Relaxed surfaces of Sc2MgN (P63/mmc)

Miller indices refer to the conventional cell with roughly a = 3.2 Å, c = 15.6 Å. A slab's termination, or an adsorbate's site, needn't be the most stable one. Unless it was free, the lattice is the bulk crystal's, which may come from another functional.

A (1 0 -1 13) slab (20 Mg, 20 N and 40 Sc atoms), relaxed in PBEsol with the first 39 atoms held:
80
Lattice="3.2034 0 0 1.6017 39.3349 0 0 0 28.6352" pbc="T T F"
Sc 3.203 39.193 11.804
Mg 1.602 32.166 11.88
N 1.602 22.121 11.972
Sc 3.203 5.048 12.141
Mg 1.602 12.075 12.064
Sc 1.602 24.292 12.325
N 3.203 1.181 12.526
Sc 3.203 17.406 12.726
Sc 1.602 36.65 12.911
Mg 3.203 29.623 12.987
N 3.203 19.577 13.08
Sc 1.602 2.505 13.248
Mg 3.203 9.531 13.172
Sc 3.203 21.748 13.433
N 3.203 37.973 13.633
Sc 1.602 14.863 13.834
Sc 3.203 34.106 14.019
Mg 1.602 27.079 14.095
N 1.602 17.034 14.187
Mg 1.602 6.988 14.279
Sc 1.602 39.296 14.356
Sc 1.602 19.204 14.54
N 1.602 35.429 14.741
Sc 3.203 12.319 14.941
Sc 1.602 31.563 15.126
Mg 3.203 24.536 15.202
N 3.203 14.49 15.295
Mg 3.203 4.444 15.387
Sc 3.203 36.752 15.463
Sc 3.203 16.661 15.648
N 3.203 32.886 15.848
Sc 1.602 9.775 16.049
Sc 3.203 29.019 16.233
Mg 1.602 21.992 16.31
N 1.602 11.946 16.402
Mg 1.602 1.901 16.494
Sc 1.602 34.209 16.571
Sc 1.602 14.117 16.755
N 1.602 30.342 16.956
Mg 3.203 3.103 7.608
Mg 1.602 21.989 7.828
Mg 1.602 0.501 8.581
Sc 3.203 7.492 8.57
Mg 3.203 19.549 8.829
N 1.602 8.851 9.248
Sc 1.602 24.906 9.386
Sc 1.602 4.993 9.606
Mg 1.602 37.28 9.719
N 1.602 26.795 9.786
Mg 1.602 17.062 9.949
Sc 3.203 10.063 9.96
N 3.203 6.298 10.347
Sc 3.203 22.435 10.51
Sc 3.203 2.405 10.684
N 3.203 24.607 10.828
Mg 3.203 34.734 10.826
Sc 3.203 26.966 10.916
Mg 3.203 14.518 10.976
Sc 1.602 7.616 11.102
N 1.602 3.733 11.439
Sc 1.602 19.926 11.609
Sc 3.203 7.253 17.153
Mg 3.203 19.563 17.265
Sc 1.602 26.451 17.25
N 3.203 9.407 17.495
Mg 1.602 38.663 17.533
Sc 3.203 31.668 17.684
Sc 3.203 11.591 17.88
N 3.203 27.773 18.019
Sc 1.602 4.719 18.219
Sc 3.203 23.976 18.384
N 1.602 6.896 18.596
Sc 1.602 29.063 18.797
Sc 1.602 9.05 18.978
N 1.602 25.186 19.081
Sc 3.203 2.243 19.312
N 3.203 4.364 19.644
Sc 3.203 26.541 19.775
Sc 3.203 6.498 20.09
Sc 1.602 4.027 21.089

A (1 0 -1 12) slab (18 Mg, 18 N and 36 Sc atoms), relaxed in PBEsol with the first 32 atoms held:
72
Lattice="3.2034 0 0 0 36.808 0 0 0 27.8118" pbc="T T F"
N 1.602 0.84 11.79
N 1.602 19.244 11.79
Sc 1.602 3.021 12.077
Mg 1.602 27.61 12.184
Sc 1.602 15.391 12.291
Sc 0 20.589 12.472
Mg 0 8.37 12.579
Sc 0 32.959 12.685
N 0 16.735 12.973
N 0 35.139 12.973
Sc 0 0.512 13.261
Mg 0 25.101 13.368
Sc 0 12.882 13.474
Sc 1.602 18.079 13.655
Mg 1.602 5.861 13.762
Sc 1.602 30.45 13.869
N 1.602 14.226 14.157
N 1.602 32.63 14.157
Sc 1.602 34.811 14.444
Mg 1.602 22.592 14.551
Sc 1.602 10.373 14.658
Sc 0 15.57 14.839
Mg 0 3.351 14.946
Sc 0 27.94 15.052
N 0 11.717 15.34
N 0 30.121 15.34
Sc 0 32.302 15.628
Mg 0 20.083 15.735
Sc 0 7.864 15.841
Sc 1.602 13.061 16.022
Mg 1.602 0.842 16.129
Sc 1.602 25.431 16.236
Mg 1.602 0.621 7.666
Sc 1.602 25.475 7.662
Sc 0 6.022 8.026
Mg 0 18.462 7.986
N 0 26.845 8.317
Sc 0 22.97 8.713
Mg 0 34.988 8.743
Mg 1.602 15.919 9.048
Sc 1.602 28.075 8.985
Sc 1.602 3.573 9.102
N 1.602 5.784 9.338
N 1.602 24.284 9.452
Sc 1.602 20.413 9.939
Mg 1.602 32.44 9.867
Sc 0 25.632 10.181
Sc 0 1.135 10.321
Mg 0 13.409 10.273
N 0 3.325 10.609
N 0 21.775 10.599
Sc 0 5.505 10.843
Sc 0 17.898 11.093
Mg 0 30.056 11.073
Sc 1.602 23.1 11.292
Mg 1.602 10.895 11.433
Sc 1.602 35.455 11.491
N 1.602 9.213 16.53
N 1.602 27.615 16.5
Mg 1.602 17.536 16.778
Sc 1.602 29.802 16.824
Sc 1.602 5.437 17
Sc 0 10.526 17.237
Mg 0 35.167 17.157
Sc 0 22.957 17.463
N 0 6.659 17.69
N 0 25.138 17.689
Sc 0 27.324 17.992
Sc 1.602 8.038 18.34
N 1.602 22.678 18.958
Sc 1.602 24.874 19.208
Sc 0 22.455 20.282

A (10-13) slab (10 Mg, 10 N and 20 Sc atoms), relaxed in PBEsol with the first 15 atoms held:
40
Lattice="3.2034 0 0 1.6017 17.7719 0 0 0 27.5645" pbc="T T F"
Mg 3.203 9.54 12.408
Sc 1.602 15.359 12.352
Sc 1.602 3.72 12.463
N 3.203 13.874 12.612
Mg 1.602 0.437 12.816
Sc 3.203 6.257 12.761
Sc 1.602 12.389 12.871
N 3.203 4.339 13.838
Sc 3.203 14.06 14.804
Sc 3.203 2.421 14.914
Mg 1.602 8.24 14.859
N 1.602 12.575 15.063
Sc 1.602 4.958 15.212
Sc 3.203 11.09 15.323
Mg 1.602 16.91 15.267
Sc 3.203 0.171 7.577
Sc 1.602 6.241 7.719
Mg 3.203 12.21 7.709
N 3.203 16.562 7.743
Mg 1.602 3.057 7.955
Sc 1.602 15.058 8.001
N 3.203 6.866 8.893
Sc 3.203 4.977 10.034
Mg 1.602 10.845 10.043
Sc 3.203 16.695 9.954
N 1.602 15.191 10.177
Sc 1.602 7.544 10.278
Mg 3.203 1.713 10.376
Sc 3.203 13.709 10.396
N 1.602 5.644 11.404
N 1.602 3.039 16.274
Sc 1.602 12.741 17.24
Mg 3.203 6.948 17.301
Sc 1.602 1.138 17.381
N 3.203 11.234 17.52
Sc 3.203 3.715 17.637
Mg 3.203 15.569 17.575
Sc 1.602 9.858 17.698
N 3.203 1.791 18.768
Sc 1.602 2.4 19.952

A (20-21) slab (16 Mg, 16 N and 32 Sc atoms), relaxed in PBEsol with the first 28 atoms held:
64
Lattice="3.2034 0 0 1.6017 31.5276 0 0 0 27.7857" pbc="T T F"
Sc 1.602 21.87 11.595
Mg 1.602 3.341 11.815
N 3.203 15.154 11.93
Mg 1.602 26.966 12.045
Sc 1.602 8.437 12.265
Sc 3.203 0.535 12.496
N 3.203 22.974 12.621
Sc 1.602 13.886 12.747
Sc 3.203 5.984 12.977
Mg 1.602 18.983 13.197
N 3.203 30.795 13.312
Mg 3.203 11.08 13.427
Sc 1.602 24.079 13.647
Sc 3.203 16.177 13.877
N 1.602 7.089 14.003
Sc 1.602 29.528 14.128
Sc 3.203 21.626 14.359
Mg 3.203 3.097 14.579
N 1.602 14.909 14.694
Mg 3.203 26.722 14.809
Sc 3.203 8.193 15.029
Sc 1.602 0.291 15.259
N 1.602 22.73 15.385
Sc 3.203 13.642 15.51
Sc 1.602 5.74 15.74
Mg 3.203 18.738 15.96
N 1.602 30.551 16.075
Mg 1.602 10.836 16.191
Sc 3.203 6.503 7.643
Mg 1.602 19.486 7.842
N 1.602 7.57 8.469
Sc 3.203 16.67 8.476
Sc 3.203 22.148 8.937
Mg 3.203 3.619 9.083
N 1.602 15.47 9.17
Sc 3.203 8.672 9.539
Sc 1.602 0.774 9.843
N 1.602 23.198 9.839
Sc 3.203 14.183 9.999
Sc 1.602 6.203 10.236
Mg 3.203 19.245 10.498
N 1.602 31.09 10.532
Mg 1.602 11.343 10.7
Sc 3.203 24.308 10.895
Sc 1.602 16.469 11.14
N 3.203 7.346 11.256
Sc 3.203 29.799 11.367
Sc 3.203 23.876 16.399
Sc 1.602 15.911 16.633
N 3.203 6.901 16.776
Sc 3.203 29.235 16.869
Sc 1.602 21.422 17.109
Mg 1.602 2.744 17.231
N 3.203 14.63 17.476
Mg 1.602 26.476 17.518
Sc 1.602 7.907 17.702
Sc 1.602 31.513 18.009
Sc 1.602 13.432 18.173
N 3.203 22.537 18.156
Mg 3.203 10.592 18.832
N 3.203 30.232 18.843
Sc 1.602 23.585 19.06
Sc 1.602 29.037 19.54
Mg 3.203 26.23 20.179

A (1 0 -1 14) slab (20 Mg, 20 N and 40 Sc atoms), relaxed in PBEsol with the first 38 atoms held:
80
Lattice="3.2034 0 0 0 41.8931 0 0 0 28.0714" pbc="T T F"
Mg 0 34.305 11.609
Sc 1.602 41.331 11.719
Sc 0 26.421 11.847
Sc 1.602 19.528 12.065
Sc 0 4.617 12.193
Mg 1.602 11.644 12.303
N 0 0.742 12.476
N 1.602 21.688 12.476
Mg 1.602 31.733 12.649
Sc 0 38.759 12.759
Sc 1.602 23.849 12.886
Sc 0 16.956 13.105
Sc 1.602 2.045 13.233
Mg 0 9.072 13.342
N 0 19.116 13.516
N 1.602 40.063 13.516
Mg 0 29.161 13.689
Sc 1.602 36.187 13.799
Sc 0 21.277 13.926
Sc 1.602 14.384 14.145
Sc 0 41.367 14.273
Mg 1.602 6.5 14.382
N 1.602 16.545 14.556
N 0 37.491 14.556
Mg 1.602 26.589 14.729
Sc 0 33.616 14.838
Sc 1.602 18.705 14.966
Sc 0 11.812 15.185
Sc 1.602 38.795 15.313
Mg 0 3.928 15.422
N 0 13.973 15.595
N 1.602 34.919 15.595
Mg 0 24.017 15.769
Sc 1.602 31.044 15.878
Sc 0 16.133 16.006
Sc 1.602 9.24 16.225
Sc 0 36.223 16.353
Mg 1.602 1.356 16.462
Mg 0 2.795 7.61
Mg 1.602 0.166 8.514
Sc 0 7.154 8.685
Sc 0 27.124 8.928
N 1.602 8.498 9.395
N 0 28.979 9.413
Mg 0 39.472 9.58
Sc 1.602 4.63 9.658
Sc 1.602 24.605 9.989
Sc 0 9.692 10.136
N 0 5.916 10.431
N 1.602 26.753 10.373
Sc 1.602 29.129 10.55
Mg 1.602 36.901 10.619
Sc 0 2.013 10.668
Sc 0 22.074 11.013
Sc 1.602 7.216 11.218
Mg 0 14.104 11.411
N 1.602 3.322 11.454
N 0 24.262 11.459
N 1.602 11.393 16.62
N 0 32.341 16.622
Mg 1.602 21.561 16.661
Sc 0 28.441 16.848
Sc 1.602 13.571 17.059
Sc 0 6.673 17.238
Sc 1.602 33.648 17.402
Mg 0 40.666 17.465
N 1.602 29.742 17.64
N 0 8.846 17.657
Sc 1.602 25.96 17.934
Sc 0 10.997 18.088
Sc 1.602 4.169 18.291
Sc 0 31.027 18.411
Mg 1.602 38.085 18.489
N 1.602 6.288 18.652
N 0 27.158 18.669
Sc 1.602 8.416 19.142
Sc 1.602 28.501 19.383
Mg 0 35.494 19.56
Sc 0 5.927 20.095
Mg 1.602 32.865 20.461

A (1 0 -1 12) slab (18 Mg, 18 N and 36 Sc atoms), relaxed in PBEsol with the first 32 atoms held:
72
Lattice="3.2034 0 0 0 36.808 0 0 0 27.8118" pbc="T T F"
N 1.602 0.84 11.79
N 1.602 19.244 11.79
Sc 1.602 3.021 12.077
Mg 1.602 27.61 12.184
Sc 1.602 15.391 12.291
Sc 0 20.589 12.472
Mg 0 8.37 12.579
Sc 0 32.959 12.685
N 0 16.735 12.973
N 0 35.139 12.973
Sc 0 0.512 13.261
Mg 0 25.101 13.368
Sc 0 12.882 13.474
Sc 1.602 18.079 13.655
Mg 1.602 5.861 13.762
Sc 1.602 30.45 13.869
N 1.602 14.226 14.157
N 1.602 32.63 14.157
Sc 1.602 34.811 14.444
Mg 1.602 22.592 14.551
Sc 1.602 10.373 14.658
Sc 0 15.57 14.839
Mg 0 3.351 14.946
Sc 0 27.94 15.052
N 0 11.717 15.34
N 0 30.121 15.34
Sc 0 32.302 15.628
Mg 0 20.083 15.735
Sc 0 7.864 15.841
Sc 1.602 13.061 16.022
Mg 1.602 0.842 16.129
Sc 1.602 25.431 16.236
Mg 1.602 0.557 7.671
Sc 1.602 25.469 7.667
Mg 0 18.456 7.982
N 0 26.837 8.327
Sc 0 22.961 8.711
Mg 0 34.951 8.75
Mg 1.602 15.916 9.049
Sc 1.602 28.065 8.999
Sc 1.602 3.546 9.122
N 1.602 5.446 9.471
N 1.602 24.274 9.452
Sc 1.602 20.407 9.935
Mg 1.602 32.419 9.87
Sc 0 25.619 10.188
Sc 0 1.108 10.324
Mg 0 13.409 10.277
N 0 3.288 10.571
Sc 0 5.65 10.597
N 0 21.769 10.599
Sc 0 17.898 11.09
Mg 0 30.05 11.078
Sc 1.602 23.09 11.291
Mg 1.602 10.887 11.437
Sc 1.602 35.445 11.494
N 1.602 9.212 16.531
N 1.602 27.604 16.506
Sc 1.602 29.794 16.833
Mg 1.602 17.542 16.854
Sc 1.602 5.432 16.995
Sc 0 10.524 17.236
Mg 0 35.166 17.15
Sc 0 22.937 17.381
N 0 6.654 17.686
N 0 25.126 17.689
Sc 0 27.292 17.995
Sc 1.602 8.031 18.338
Sc 1.602 20.496 18.547
N 1.602 22.626 18.815
Sc 1.602 24.773 19.195
Sc 0 22.334 20.27

A (30-31) slab (24 Mg, 24 N and 48 Sc atoms), relaxed in PBEsol with the first 43 atoms held:
96
Lattice="3.2034 0 0 1.6017 47.1895 0 0 0 28.2855" pbc="T T F"
Sc 3.203 29.945 11.765
N 1.602 46.863 11.835
Sc 1.602 16.592 11.905
Mg 3.203 35.052 12.066
Sc 1.602 22.053 12.226
N 3.203 7.512 12.296
Sc 3.203 40.16 12.366
Mg 1.602 27.16 12.527
Sc 3.203 45.621 12.688
N 3.203 15.349 12.758
Sc 1.602 32.268 12.828
Mg 1.602 3.538 12.989
Sc 1.602 37.728 13.15
N 3.203 23.187 13.22
Sc 1.602 8.646 13.29
Mg 1.602 42.836 13.45
Sc 1.602 14.106 13.611
N 3.203 31.025 13.681
Sc 3.203 0.754 13.751
Mg 1.602 19.214 13.912
Sc 3.203 6.214 14.073
N 3.203 38.863 14.143
Sc 1.602 24.321 14.213
Mg 3.203 11.322 14.374
Sc 1.602 29.782 14.534
N 3.203 46.7 14.604
Sc 3.203 16.429 14.674
Mg 1.602 34.889 14.835
Sc 3.203 21.89 14.996
N 1.602 7.348 15.066
Sc 1.602 39.997 15.136
Mg 3.203 26.997 15.297
N 1.602 15.186 15.527
Sc 1.602 45.457 15.457
Sc 3.203 32.105 15.597
Mg 3.203 3.375 15.758
Sc 3.203 37.565 15.919
N 1.602 23.024 15.989
Sc 3.203 8.483 16.059
Mg 3.203 42.673 16.22
Sc 3.203 13.943 16.381
Sc 1.602 0.59 16.521
N 1.602 30.862 16.451
Mg 1.602 3.858 7.622
Sc 1.602 38.089 7.8
Sc 3.203 1.069 8.33
Mg 1.602 19.526 8.564
N 3.203 39.178 8.594
Sc 3.203 6.543 8.651
N 3.203 47.086 9.065
Sc 3.203 16.717 9.242
Mg 1.602 35.244 9.329
N 1.602 7.62 9.52
Sc 3.203 22.236 9.567
Sc 1.602 40.312 9.634
Sc 1.602 45.827 9.936
N 1.602 15.541 9.971
Sc 3.203 32.411 10.172
Mg 3.203 3.699 10.277
N 1.602 23.319 10.427
Sc 3.203 37.865 10.404
Sc 3.203 8.767 10.534
Mg 3.203 43.013 10.72
Sc 3.203 14.285 10.854
N 1.602 31.221 10.898
Sc 1.602 0.96 11.002
Mg 3.203 19.372 11.213
Sc 1.602 6.334 11.317
Sc 3.203 24.464 11.449
N 1.602 39.038 11.389
Mg 1.602 11.476 11.638
Mg 3.203 19.058 16.645
Sc 1.602 6.072 16.837
N 1.602 38.757 16.92
Sc 3.203 24.198 16.97
Mg 1.602 11.164 17.073
Sc 3.203 29.568 17.282
Sc 1.602 16.251 17.432
N 1.602 46.514 17.393
Mg 3.203 34.615 17.5
Sc 1.602 21.764 17.749
Sc 3.203 39.79 17.815
N 3.203 7.217 17.858
Mg 1.602 26.829 18.012
Sc 3.203 45.336 18.123
N 3.203 14.995 18.314
Sc 1.602 31.878 18.356
Sc 1.602 8.301 18.719
N 3.203 22.908 18.764
Mg 1.602 42.513 18.859
Sc 1.602 13.819 19.043
N 3.203 30.621 19.227
Sc 1.602 23.982 19.638
Mg 3.203 11.011 19.722
Sc 1.602 29.447 19.957
Mg 3.203 26.659 20.668

A (10-16) slab (12 Mg, 12 N and 24 Sc atoms), relaxed in PBEsol with the first 28 atoms held:
48
Lattice="3.2034 0 0 0 22.8831 0 0 0 30.6782" pbc="T T F"
Mg 1.602 8.754 11.892
Sc 1.602 1.207 11.978
Sc 0 3.514 13.075
Sc 0 11.304 13.247
Mg 0 18.85 13.161
N 0 1.352 13.478
N 1.602 12.793 13.478
Sc 0 14.283 13.71
Mg 0 6.736 13.796
Sc 0 22.073 13.882
Sc 1.602 1.496 14.979
Mg 1.602 16.832 15.065
Sc 1.602 9.286 15.151
N 0 10.775 15.382
N 1.602 22.217 15.382
Sc 1.602 12.265 15.613
Mg 1.602 4.718 15.699
Sc 1.602 20.055 15.785
Sc 0 22.361 16.883
Mg 0 14.814 16.968
Sc 0 7.268 17.054
N 1.602 8.757 17.286
N 0 20.199 17.286
Sc 0 10.247 17.517
Mg 0 2.7 17.603
Sc 0 18.037 17.689
Sc 1.602 20.343 18.786
Sc 1.602 5.25 18.958
Mg 1.602 1.924 7.674
Sc 1.602 5.03 8.269
Mg 0 22.819 9.451
N 0 5.3 9.579
Sc 0 3.136 10.082
Sc 1.602 5.517 11.103
Mg 1.602 20.869 11.335
N 1.602 3.381 11.611
N 0 6.732 19.183
N 1.602 18.197 19.236
Sc 1.602 8.235 19.425
Mg 1.602 0.686 19.508
Sc 0 18.396 20.549
Sc 0 3.207 20.772
N 1.602 4.703 21.056
Sc 0 6.184 21.355
Mg 0 21.514 21.358
Sc 1.602 1.273 22.624
N 0 2.638 22.914
Sc 1.602 4.142 23.124
